Relaxed structures: Pnma CaSnO3(010) on F-43m InP(110)

3 cells of CaSnO3(010) on 4 of InP(110), with [100] along [001]; the film is strained by +3.6% and +0.7% in the plane and −1.3% along its normal. The learned potential PET-MAD placed the film on the substrate, for up to three pairs of terminations. DFT then relaxed up to 6 Å on each side of the interface, with the rest of the substrate held and the rest of the film rigid, and the same atoms of each slab alone.

The interface (30 Ca, 44 In, 90 O, 44 P and 30 Sn atoms), relaxed in r2SCAN+rVV10:
238
Lattice="0 5.886 0 -16.6482 0 0 0 0 56" pbc="T T F"
P -14.569 4.235 7.535
P -10.407 4.235 7.535
P -6.245 4.235 7.535
P -2.083 4.235 7.535
In -12.489 5.468 8.196
In -8.327 5.468 8.196
In -4.165 5.468 8.196
In -0.003 5.468 8.196
In -14.565 2.93 9.755
In -10.403 2.93 9.755
In -6.24 2.93 9.755
In -2.079 2.93 9.755
P -16.646 1.466 9.855
P -12.484 1.466 9.855
P -8.322 1.466 9.855
P -4.16 1.466 9.855
P -14.566 4.383 11.889
P -10.404 4.383 11.889
P -6.242 4.383 11.889
P -2.08 4.383 11.889
In -16.646 5.865 11.949
In -12.484 5.865 11.949
In -8.322 5.865 11.949
In -4.16 5.865 11.949
P -12.486 1.472 13.995
P -8.324 1.472 13.995
P -4.162 1.472 13.995
P 0 1.472 13.995
In -14.567 2.943 13.995
In -10.405 2.943 13.995
In -6.243 2.943 13.995
In -2.081 2.943 13.995
In -12.486 0 16.076
In -8.324 0 16.076
In -4.162 0 16.076
In 0 0 16.076
P -14.567 4.415 16.076
P -10.405 4.415 16.076
P -6.243 4.415 16.076
P -2.081 4.415 16.076
P -12.486 1.472 18.157
P -8.324 1.472 18.157
P -4.162 1.472 18.157
P 0 1.472 18.157
In -14.567 2.943 18.157
In -10.405 2.943 18.157
In -6.243 2.943 18.157
In -2.081 2.943 18.157
In -12.486 0 20.238
In -8.324 0 20.238
In -4.162 0 20.238
In 0 0 20.238
P -14.567 4.415 20.238
P -10.405 4.415 20.238
P -6.243 4.415 20.238
P -2.081 4.415 20.238
P -12.486 1.472 22.319
P -8.324 1.472 22.319
P -4.162 1.472 22.319
P 0 1.472 22.319
In -14.567 2.943 22.319
In -10.405 2.943 22.319
In -6.243 2.943 22.319
In -2.081 2.943 22.319
In -8.288 5.801 24.308
In -4.149 0.002 24.436
In -0.024 0.042 24.436
P -14.604 4.443 24.382
P -6.211 4.358 24.434
P -10.419 4.454 24.358
In -12.524 5.873 24.36
P -2.08 4.383 24.468
P -8.415 1.404 26.328
P -12.486 1.614 26.304
In -10.381 2.949 26.38
P -16.554 1.577 26.506
In -6.306 2.776 26.468
P -4.191 1.386 26.603
In -2.098 2.862 26.574
In -14.492 3.126 26.556
In -12.31 0.218 28.315
In -8.599 0.012 28.407
P -6.623 4.35 28.432
In -16.539 5.791 28.397
P -10.565 4.277 28.523
In -4.412 5.527 28.549
P -2.081 4.47 28.555
P -14.309 4.562 28.628
O -11.025 3.568 29.918
O -5.288 0.538 30.221
O -11.772 0.375 30.413
O -0.154 0.424 30.435
Sn -9.426 1.298 30.822
O -16.205 3.359 30.798
O -4.835 3.426 30.85
Sn -12.748 4.492 30.925
Sn -6.715 4.156 30.979
Sn -1.303 4.381 31.011
Sn -15.3 1.584 31.147
Sn -3.947 1.613 31.167
O -8.276 5.526 31.42
O -13.621 2.744 31.501
O -7.952 2.66 31.512
O -2.788 5.808 31.537
O -14.192 5.816 31.641
O -2.363 2.752 31.655
O -10.164 1.651 32.739
Ca -12.453 1.175 32.83
O -11.835 4.611 32.795
Ca -9.504 4.056 32.888
Ca -3.946 4.196 32.947
O -6.208 4.675 32.925
Ca -6.958 1.071 32.977
O -4.731 1.684 33.011
O -15.874 1.774 33.044
Ca -15.185 4.133 33.008
O -0.729 4.742 32.96
Ca -1.415 1.143 33.083
O -7.968 2.666 34.448
O -8.527 5.606 34.429
O -13.487 2.655 34.461
O -2.426 2.698 34.531
O -14.078 5.604 34.505
O -2.976 5.646 34.528
Sn -9.629 1.468 34.822
Sn -12.409 4.418 34.815
Sn -15.164 1.489 34.9
Sn -4.102 1.504 34.911
Sn -6.842 4.416 34.868
Sn -1.301 4.436 34.897
O -11.29 0.285 35.22
O -10.719 3.229 35.195
O -5.771 0.283 35.309
O -0.192 0.293 35.323
O -5.209 3.229 35.337
O -16.274 3.252 35.315
O -14.585 1.245 36.812
O -9.036 1.245 36.812
O -3.486 1.245 36.812
Ca -12.323 1.824 36.811
Ca -6.774 1.824 36.811
Ca -1.225 1.824 36.811
O -12.994 4.189 36.813
O -7.445 4.189 36.813
O -1.895 4.189 36.813
Ca -15.256 4.766 36.813
Ca -9.707 4.766 36.813
Ca -4.157 4.766 36.813
O -11.3 0.293 38.343
O -5.751 0.293 38.343
O -0.202 0.293 38.343
O -16.28 3.237 38.341
O -10.731 3.237 38.341
O -5.182 3.237 38.341
Sn -15.178 1.487 38.758
Sn -9.629 1.487 38.758
Sn -4.08 1.487 38.758
Sn -12.401 4.428 38.76
Sn -6.852 4.428 38.76
Sn -1.302 4.428 38.76
O -13.506 2.679 39.174
O -7.956 2.679 39.174
O -2.407 2.679 39.174
O -14.073 5.623 39.177
O -8.524 5.623 39.177
O -2.974 5.623 39.177
Ca -12.484 1.147 40.705
Ca -6.935 1.147 40.705
Ca -1.385 1.147 40.705
O -15.769 1.729 40.704
O -10.219 1.729 40.704
O -4.67 1.729 40.704
Ca -15.094 4.092 40.705
Ca -9.545 4.092 40.705
Ca -3.995 4.092 40.705
O -11.81 4.668 40.706
O -6.26 4.668 40.706
O -0.711 4.668 40.706
O -13.507 2.678 42.235
O -7.958 2.678 42.235
O -2.408 2.678 42.235
O -14.072 5.624 42.236
O -8.523 5.624 42.236
O -2.973 5.624 42.236
Sn -15.177 1.487 42.652
Sn -9.628 1.487 42.652
Sn -4.079 1.487 42.652
Sn -12.403 4.428 42.652
Sn -6.853 4.428 42.652
Sn -1.304 4.428 42.652
O -11.299 0.293 43.067
O -5.749 0.293 43.067
O -0.2 0.293 43.067
O -16.28 3.236 43.071
O -10.731 3.236 43.071
O -5.181 3.236 43.071
O -14.58 1.239 44.596
O -9.031 1.239 44.596
O -3.482 1.239 44.596
Ca -12.322 1.832 44.571
Ca -6.772 1.832 44.571
Ca -1.223 1.832 44.571
O -12.999 4.183 44.595
O -7.45 4.183 44.595
O -1.901 4.183 44.595
Ca -15.259 4.776 44.572
Ca -9.71 4.776 44.572
Ca -4.16 4.776 44.572
O -11.337 0.331 46.107
O -5.787 0.331 46.107
O -0.238 0.331 46.107
O -16.242 3.276 46.107
O -10.693 3.276 46.107
O -5.144 3.276 46.107
Sn -15.16 1.469 46.545
Sn -9.611 1.469 46.545
Sn -4.061 1.469 46.545
Sn -12.421 4.412 46.546
Sn -6.871 4.412 46.546
Sn -1.322 4.412 46.546
O -13.461 2.639 46.947
O -7.911 2.639 46.947
O -2.362 2.639 46.947
O -14.12 5.582 46.946
O -8.571 5.582 46.946
O -3.021 5.582 46.946
Ca -12.274 1.072 48.243
Ca -6.724 1.072 48.243
Ca -1.175 1.072 48.243
Ca -15.305 4.014 48.243
Ca -9.755 4.014 48.243
Ca -4.206 4.014 48.243
O -15.695 1.754 48.464
O -10.145 1.754 48.464
O -4.596 1.754 48.464
O -11.886 4.698 48.465
O -6.337 4.698 48.465
O -0.787 4.698 48.465

The strained slab of Pnma CaSnO3(010) alone (30 Ca, 90 O and 30 Sn atoms), relaxed in r2SCAN+rVV10:
150
Lattice="0 5.886 0 -16.6482 0 0 0 0 32" pbc="T T F"
O -11.344 0.309 7.096
O -5.794 0.309 7.096
O -0.244 0.308 7.096
O -16.251 3.252 7.096
O -10.702 3.252 7.097
O -5.152 3.252 7.097
Sn -15.279 1.468 7.471
Sn -9.73 1.468 7.471
Sn -4.18 1.468 7.471
Sn -12.315 4.412 7.471
Sn -6.766 4.412 7.471
Sn -1.216 4.411 7.471
O -13.614 2.799 7.788
O -8.064 2.799 7.788
O -2.515 2.798 7.788
O -13.981 5.741 7.788
O -8.431 5.742 7.787
O -2.882 5.741 7.787
Ca -12.519 1.178 9.309
Ca -6.97 1.178 9.309
Ca -1.42 1.177 9.31
Ca -15.075 4.121 9.31
Ca -9.526 4.121 9.309
Ca -3.977 4.121 9.309
O -15.781 1.733 9.401
O -10.231 1.734 9.401
O -4.682 1.733 9.401
O -11.814 4.676 9.401
O -6.265 4.677 9.401
O -0.715 4.676 9.401
O -13.523 2.705 10.874
O -7.974 2.705 10.874
O -2.424 2.705 10.874
O -14.071 5.648 10.873
O -8.522 5.648 10.873
O -2.972 5.648 10.873
Sn -15.185 1.502 11.331
Sn -9.636 1.502 11.331
Sn -4.087 1.502 11.331
Sn -12.41 4.446 11.332
Sn -6.86 4.446 11.332
Sn -1.311 4.446 11.332
O -11.295 0.291 11.759
O -5.745 0.291 11.759
O -0.196 0.291 11.759
O -16.3 3.234 11.759
O -10.751 3.234 11.759
O -5.201 3.234 11.759
O -14.593 1.25 13.264
O -9.043 1.25 13.264
O -3.494 1.25 13.264
Ca -12.331 1.829 13.263
Ca -6.782 1.829 13.263
Ca -1.233 1.829 13.263
O -13.002 4.194 13.265
O -7.453 4.194 13.265
O -1.903 4.194 13.265
Ca -15.264 4.772 13.265
Ca -9.714 4.772 13.265
Ca -4.165 4.772 13.265
O -11.308 0.299 14.794
O -5.759 0.299 14.794
O -0.21 0.299 14.794
O -16.288 3.242 14.792
O -10.739 3.242 14.792
O -5.19 3.242 14.792
Sn -15.187 1.492 15.21
Sn -9.637 1.492 15.21
Sn -4.088 1.492 15.21
Sn -12.409 4.434 15.212
Sn -6.86 4.434 15.212
Sn -1.31 4.434 15.212
O -13.514 2.684 15.626
O -7.964 2.684 15.626
O -2.415 2.684 15.626
O -14.081 5.628 15.629
O -8.532 5.628 15.629
O -2.982 5.628 15.629
Ca -12.492 1.152 17.157
Ca -6.943 1.152 17.157
Ca -1.393 1.152 17.157
O -15.777 1.734 17.156
O -10.227 1.734 17.156
O -4.678 1.734 17.156
Ca -15.102 4.097 17.157
Ca -9.553 4.097 17.157
Ca -4.003 4.097 17.157
O -11.818 4.673 17.158
O -6.268 4.673 17.158
O -0.719 4.673 17.158
O -13.515 2.683 18.686
O -7.966 2.683 18.686
O -2.416 2.683 18.686
O -14.08 5.629 18.687
O -8.531 5.629 18.687
O -2.981 5.629 18.687
Sn -15.185 1.492 19.103
Sn -9.636 1.492 19.103
Sn -4.087 1.492 19.103
Sn -12.411 4.434 19.104
Sn -6.861 4.434 19.104
Sn -1.312 4.434 19.104
O -11.307 0.298 19.519
O -5.757 0.298 19.519
O -0.208 0.298 19.519
O -16.288 3.241 19.523
O -10.739 3.241 19.523
O -5.189 3.241 19.523
O -14.588 1.245 21.048
O -9.039 1.245 21.048
O -3.49 1.245 21.048
Ca -12.329 1.838 21.022
Ca -6.78 1.838 21.022
Ca -1.231 1.838 21.022
O -13.007 4.188 21.047
O -7.458 4.188 21.047
O -1.909 4.188 21.047
Ca -15.267 4.781 21.024
Ca -9.718 4.781 21.024
Ca -4.168 4.781 21.024
O -11.345 0.337 22.559
O -5.795 0.337 22.559
O -0.246 0.337 22.559
O -16.25 3.281 22.559
O -10.701 3.281 22.559
O -5.152 3.281 22.559
Sn -15.168 1.475 22.997
Sn -9.619 1.475 22.997
Sn -4.069 1.475 22.997
Sn -12.429 4.417 22.998
Sn -6.879 4.417 22.998
Sn -1.33 4.417 22.998
O -13.469 2.644 23.399
O -7.919 2.644 23.399
O -2.37 2.644 23.399
O -14.128 5.587 23.398
O -8.579 5.587 23.398
O -3.029 5.587 23.398
Ca -12.282 1.077 24.695
Ca -6.732 1.077 24.695
Ca -1.183 1.077 24.695
Ca -15.312 4.019 24.695
Ca -9.763 4.019 24.695
Ca -4.214 4.019 24.695
O -15.703 1.759 24.916
O -10.153 1.759 24.916
O -4.604 1.759 24.916
O -11.894 4.703 24.916
O -6.345 4.703 24.916
O -0.795 4.703 24.916

The interface (30 Ca, 44 In, 90 O, 44 P and 30 Sn atoms), relaxed in r2SCAN+rVV10:
238
Lattice="0 5.886 0 -16.6482 0 0 0 0 56" pbc="T T F"
P -14.569 4.235 7.329
P -10.407 4.235 7.329
P -6.245 4.235 7.329
P -2.083 4.235 7.329
In -12.489 5.468 7.99
In -8.327 5.468 7.99
In -4.165 5.468 7.99
In -0.003 5.468 7.99
In -14.565 2.93 9.549
In -10.403 2.93 9.549
In -6.24 2.93 9.549
In -2.079 2.93 9.549
P -16.646 1.466 9.649
P -12.484 1.466 9.649
P -8.322 1.466 9.649
P -4.16 1.466 9.649
P -14.566 4.383 11.683
P -10.404 4.383 11.683
P -6.242 4.383 11.683
P -2.08 4.383 11.683
In -16.646 5.865 11.743
In -12.484 5.865 11.743
In -8.322 5.865 11.743
In -4.16 5.865 11.743
P -12.486 1.472 13.789
P -8.324 1.472 13.789
P -4.162 1.472 13.789
P 0 1.472 13.789
In -14.567 2.943 13.789
In -10.405 2.943 13.789
In -6.243 2.943 13.789
In -2.081 2.943 13.789
In -12.486 0 15.87
In -8.324 0 15.87
In -4.162 0 15.87
In 0 0 15.87
P -14.567 4.415 15.87
P -10.405 4.415 15.87
P -6.243 4.415 15.87
P -2.081 4.415 15.87
P -12.486 1.472 17.951
P -8.324 1.472 17.951
P -4.162 1.472 17.951
P 0 1.472 17.951
In -14.567 2.943 17.951
In -10.405 2.943 17.951
In -6.243 2.943 17.951
In -2.081 2.943 17.951
In -12.486 0 20.032
In -8.324 0 20.032
In -4.162 0 20.032
In 0 0 20.032
P -14.567 4.415 20.032
P -10.405 4.415 20.032
P -6.243 4.415 20.032
P -2.081 4.415 20.032
P -12.486 1.472 22.113
P -8.324 1.472 22.113
P -4.162 1.472 22.113
P 0 1.472 22.113
In -14.567 2.943 22.113
In -10.405 2.943 22.113
In -6.243 2.943 22.113
In -2.081 2.943 22.113
P -2.125 4.457 24.136
In -12.441 5.835 24.115
In -0.006 5.841 24.11
P -14.548 4.409 24.167
P -10.352 4.397 24.218
P -6.252 4.399 24.237
In -8.291 0.059 24.29
In -4.213 0.061 24.278
P -0.031 1.537 26.11
P -12.439 1.47 26.168
In -14.551 2.879 26.208
In -2.152 2.989 26.198
In -10.324 2.936 26.328
P -4.172 1.506 26.43
In -6.229 3.04 26.433
P -8.281 1.454 26.493
In -12.553 5.441 27.734
In -16.602 5.511 27.668
P -14.613 4.201 28.38
P -1.974 4.268 28.352
P -10.523 4.21 28.535
P -6.147 4.449 28.522
In -8.462 5.669 28.534
In -3.987 5.758 28.482
O -8.795 0.309 30.674
O -3.492 0.292 30.662
O -14.465 0.277 30.877
Ca -9.473 2.562 30.948
O -12.756 3.148 30.917
O -1.671 3.136 30.934
Ca -14.882 2.529 30.971
Ca -3.829 2.613 30.997
O -7.369 3.199 30.964
Ca -12.348 5.386 31.096
Ca -1.234 5.397 31.075
Ca -6.685 5.404 31.152
O -11.094 1.138 32.278
O -5.589 1.18 32.348
O -0.09 1.084 32.406
O -16.064 4.063 32.382
O -10.507 4.113 32.361
O -4.997 4.119 32.353
Sn -9.451 5.857 32.743
Sn -12.222 2.877 32.793
Sn -6.726 2.883 32.782
Sn -1.102 2.866 32.784
Sn -15.011 5.852 32.777
Sn -3.942 5.884 32.757
O -8.401 1.703 33.24
O -2.873 1.74 33.174
O -13.298 4.692 33.239
O -7.763 4.742 33.235
O -2.249 4.742 33.158
O -13.909 1.725 33.269
Ca -1.226 0.308 34.733
O -11.622 2.652 34.722
O -6.112 2.68 34.714
O -0.568 2.674 34.723
Ca -14.933 3.271 34.725
Ca -9.39 3.281 34.736
Ca -3.85 3.276 34.719
O -15.62 5.606 34.726
O -10.069 5.617 34.715
O -4.527 5.62 34.717
Ca -12.327 0.309 34.767
Ca -6.792 0.327 34.777
O -13.928 1.726 36.244
O -8.379 1.726 36.244
O -2.83 1.726 36.244
O -13.359 4.669 36.242
O -7.81 4.669 36.242
O -2.26 4.669 36.242
Sn -12.257 2.919 36.66
Sn -6.708 2.919 36.66
Sn -1.158 2.919 36.66
Sn -15.029 5.861 36.662
Sn -9.48 5.861 36.662
Sn -3.93 5.861 36.662
O -11.152 1.169 37.079
O -5.602 1.169 37.079
O -0.053 1.169 37.079
O -16.134 4.111 37.076
O -10.584 4.111 37.076
O -5.035 4.111 37.076
O -14.438 0.214 38.608
O -8.888 0.214 38.608
O -3.339 0.214 38.608
Ca -15.112 2.579 38.607
Ca -9.563 2.579 38.607
Ca -4.013 2.579 38.607
O -12.847 3.161 38.606
O -7.298 3.161 38.606
O -1.748 3.161 38.606
Ca -12.173 5.524 38.607
Ca -6.623 5.524 38.607
Ca -1.074 5.524 38.607
O -11.15 1.17 40.137
O -5.601 1.17 40.137
O -0.052 1.17 40.137
O -16.135 4.111 40.136
O -10.586 4.111 40.136
O -5.036 4.111 40.136
Sn -12.256 2.919 40.553
Sn -6.706 2.919 40.553
Sn -1.157 2.919 40.553
Sn -15.031 5.861 40.554
Sn -9.481 5.861 40.554
Sn -3.932 5.861 40.554
O -13.927 1.725 40.969
O -8.377 1.725 40.969
O -2.828 1.725 40.969
O -13.359 4.668 40.973
O -7.809 4.668 40.973
O -2.26 4.668 40.973
Ca -12.334 0.313 42.501
Ca -6.785 0.313 42.501
Ca -1.236 0.313 42.501
O -11.663 2.677 42.5
O -6.114 2.677 42.5
O -0.565 2.677 42.5
Ca -14.951 3.257 42.499
Ca -9.402 3.257 42.499
Ca -3.853 3.257 42.499
O -15.622 5.621 42.501
O -10.073 5.621 42.501
O -4.523 5.621 42.501
O -13.928 1.726 44.03
O -8.379 1.726 44.03
O -2.83 1.726 44.03
O -13.359 4.669 44.028
O -7.81 4.669 44.028
O -2.26 4.669 44.028
Sn -12.256 2.927 44.442
Sn -6.707 2.927 44.442
Sn -1.157 2.927 44.442
Sn -15.031 5.87 44.442
Sn -9.482 5.87 44.442
Sn -3.932 5.87 44.442
O -11.152 1.178 44.887
O -5.603 1.178 44.887
O -0.053 1.178 44.887
O -16.135 4.122 44.887
O -10.586 4.122 44.887
O -5.037 4.122 44.887
O -14.442 0.218 46.373
O -8.893 0.218 46.373
O -3.343 0.218 46.373
O -12.844 3.161 46.373
O -7.294 3.161 46.373
O -1.745 3.161 46.373
Ca -15.128 2.603 46.46
Ca -9.579 2.603 46.46
Ca -4.029 2.603 46.46
Ca -12.158 5.545 46.461
Ca -6.609 5.545 46.461
Ca -1.06 5.545 46.461
O -16.603 1.274 47.978
O -11.053 1.274 47.978
O -5.504 1.274 47.978
O -16.231 4.218 47.977
O -10.682 4.218 47.977
O -5.133 4.218 47.977
Sn -12.345 2.891 48.31
Sn -6.795 2.891 48.31
Sn -1.246 2.891 48.31
Sn -14.94 5.834 48.31
Sn -9.39 5.834 48.31
Sn -3.841 5.834 48.31
O -13.97 1.737 48.68
O -8.421 1.737 48.68
O -2.872 1.737 48.68
O -13.315 4.68 48.68
O -7.765 4.68 48.68
O -2.216 4.68 48.68

The strained slab of Pnma CaSnO3(010) alone (30 Ca, 90 O and 30 Sn atoms), relaxed in r2SCAN+rVV10:
150
Lattice="0 5.886 0 -16.6482 0 0 0 0 32" pbc="T T F"
O -14.495 0.264 7.092
O -8.945 0.264 7.092
O -3.397 0.264 7.092
O -12.772 3.207 7.091
O -7.221 3.207 7.092
O -1.672 3.207 7.092
Ca -14.89 2.514 7.317
Ca -9.34 2.514 7.317
Ca -3.791 2.514 7.317
Ca -12.376 5.457 7.317
Ca -6.826 5.457 7.317
Ca -1.278 5.457 7.317
O -11.186 1.142 8.605
O -5.637 1.141 8.607
O -0.088 1.141 8.606
O -16.079 4.084 8.606
O -10.531 4.085 8.605
O -4.981 4.084 8.606
Sn -12.229 2.914 9.003
Sn -6.679 2.914 9.003
Sn -1.13 2.914 9.003
Sn -15.037 5.857 9.004
Sn -9.488 5.858 9.004
Sn -3.939 5.857 9.004
O -13.952 1.777 9.447
O -8.403 1.778 9.448
O -2.854 1.778 9.447
O -13.313 4.72 9.447
O -7.764 4.72 9.447
O -2.214 4.72 9.447
Ca -12.328 0.342 10.977
Ca -6.779 0.342 10.977
Ca -1.229 0.342 10.977
O -11.65 2.687 10.956
O -6.101 2.687 10.956
O -0.551 2.686 10.956
Ca -14.938 3.285 10.978
Ca -9.388 3.285 10.978
Ca -3.839 3.285 10.978
O -15.616 5.63 10.957
O -10.066 5.63 10.957
O -4.517 5.63 10.957
O -13.918 1.743 12.481
O -8.368 1.743 12.481
O -2.819 1.743 12.481
O -13.348 4.686 12.479
O -7.799 4.686 12.479
O -2.25 4.686 12.479
Sn -12.246 2.936 12.896
Sn -6.697 2.936 12.896
Sn -1.148 2.936 12.896
Sn -15.018 5.877 12.898
Sn -9.469 5.877 12.898
Sn -3.92 5.877 12.898
O -11.141 1.186 13.315
O -5.592 1.186 13.315
O -0.042 1.186 13.315
O -16.123 4.128 13.313
O -10.574 4.128 13.313
O -5.024 4.128 13.313
O -14.427 0.231 14.845
O -8.878 0.231 14.845
O -3.328 0.231 14.845
Ca -15.101 2.596 14.843
Ca -9.552 2.596 14.843
Ca -4.003 2.596 14.843
O -12.837 3.178 14.842
O -7.287 3.178 14.842
O -1.738 3.178 14.842
Ca -12.162 5.541 14.844
Ca -6.613 5.541 14.844
Ca -1.063 5.541 14.844
O -11.14 1.187 16.374
O -5.59 1.187 16.374
O -0.041 1.187 16.374
O -16.125 4.127 16.373
O -10.575 4.127 16.373
O -5.026 4.127 16.373
Sn -12.245 2.936 16.79
Sn -6.696 2.936 16.79
Sn -1.146 2.936 16.79
Sn -15.02 5.877 16.79
Sn -9.47 5.877 16.79
Sn -3.921 5.877 16.79
O -13.916 1.742 17.206
O -8.367 1.742 17.206
O -2.817 1.742 17.206
O -13.348 4.685 17.21
O -7.799 4.685 17.21
O -2.249 4.685 17.21
Ca -12.324 0.33 18.738
Ca -6.774 0.33 18.738
Ca -1.225 0.33 18.738
O -11.653 2.694 18.736
O -6.103 2.694 18.736
O -0.554 2.694 18.736
Ca -14.941 3.273 18.735
Ca -9.391 3.273 18.735
Ca -3.842 3.273 18.735
O -15.611 5.638 18.737
O -10.062 5.638 18.737
O -4.513 5.638 18.737
O -13.918 1.743 20.267
O -8.368 1.743 20.267
O -2.819 1.743 20.267
O -13.348 4.686 20.265
O -7.799 4.686 20.265
O -2.25 4.686 20.265
Sn -15.02 0.001 20.679
Sn -9.471 0.001 20.679
Sn -3.922 0.001 20.679
Sn -12.245 2.944 20.678
Sn -6.696 2.944 20.678
Sn -1.147 2.944 20.678
O -11.141 1.195 21.123
O -5.592 1.195 21.123
O -0.043 1.195 21.123
O -16.125 4.139 21.123
O -10.575 4.139 21.123
O -5.026 4.139 21.123
O -14.431 0.235 22.61
O -8.882 0.235 22.61
O -3.333 0.235 22.61
O -12.833 3.178 22.61
O -7.284 3.178 22.61
O -1.734 3.178 22.61
Ca -15.117 2.619 22.696
Ca -9.568 2.619 22.696
Ca -4.019 2.619 22.696
Ca -12.148 5.562 22.697
Ca -6.598 5.562 22.697
Ca -1.049 5.562 22.697
O -16.592 1.291 24.215
O -11.043 1.291 24.215
O -5.493 1.291 24.215
O -16.221 4.235 24.213
O -10.671 4.235 24.213
O -5.122 4.235 24.213
Sn -12.334 2.908 24.547
Sn -6.785 2.908 24.547
Sn -1.235 2.908 24.547
Sn -14.929 5.851 24.547
Sn -9.38 5.851 24.547
Sn -3.831 5.851 24.547
O -13.96 1.754 24.916
O -8.41 1.754 24.916
O -2.861 1.754 24.916
O -13.304 4.697 24.917
O -7.755 4.697 24.917
O -2.205 4.697 24.917
